Relaxed crystal structures

La2H5 (I41/amd), relaxed in r2SCAN:
{"group": "I4_1/amd", "origin": 2, "cell": {"a": 5.593, "c": 11.325}, "sites": [["La", "8e", 0, 0.25, 0.1209], ["H", "4a", 0, 0.75, 0.125], ["H", "16f", 0.2695, 0, 0]]}

LaRhH6 (R-3m), relaxed in r2SCAN:
{"group": "R-3m", "cell": {"a": 6.503, "c": 6.276}, "sites": [["La", "3b", 0, 0, 0.5], ["Rh", "3a", 0, 0, 0], ["H", "18h", 0.1163, -0.1163, 0.1603]]}

LaIrH6 (F-43m), relaxed in r2SCAN:
{"group": "F-43m", "cell": {"a": 7.223}, "sites": [["La", "4c", 0.25, 0.25, 0.25], ["Ir", "4a", 0, 0, 0], ["H", "24f", 0.2309, 0, 0]]}

LaRhH6 (F-43m), relaxed in r2SCAN:
{"group": "F-43m", "cell": {"a": 7.191}, "sites": [["La", "4c", 0.25, 0.25, 0.25], ["Rh", "4a", 0, 0, 0], ["H", "24f", 0.2299, 0, 0]]}
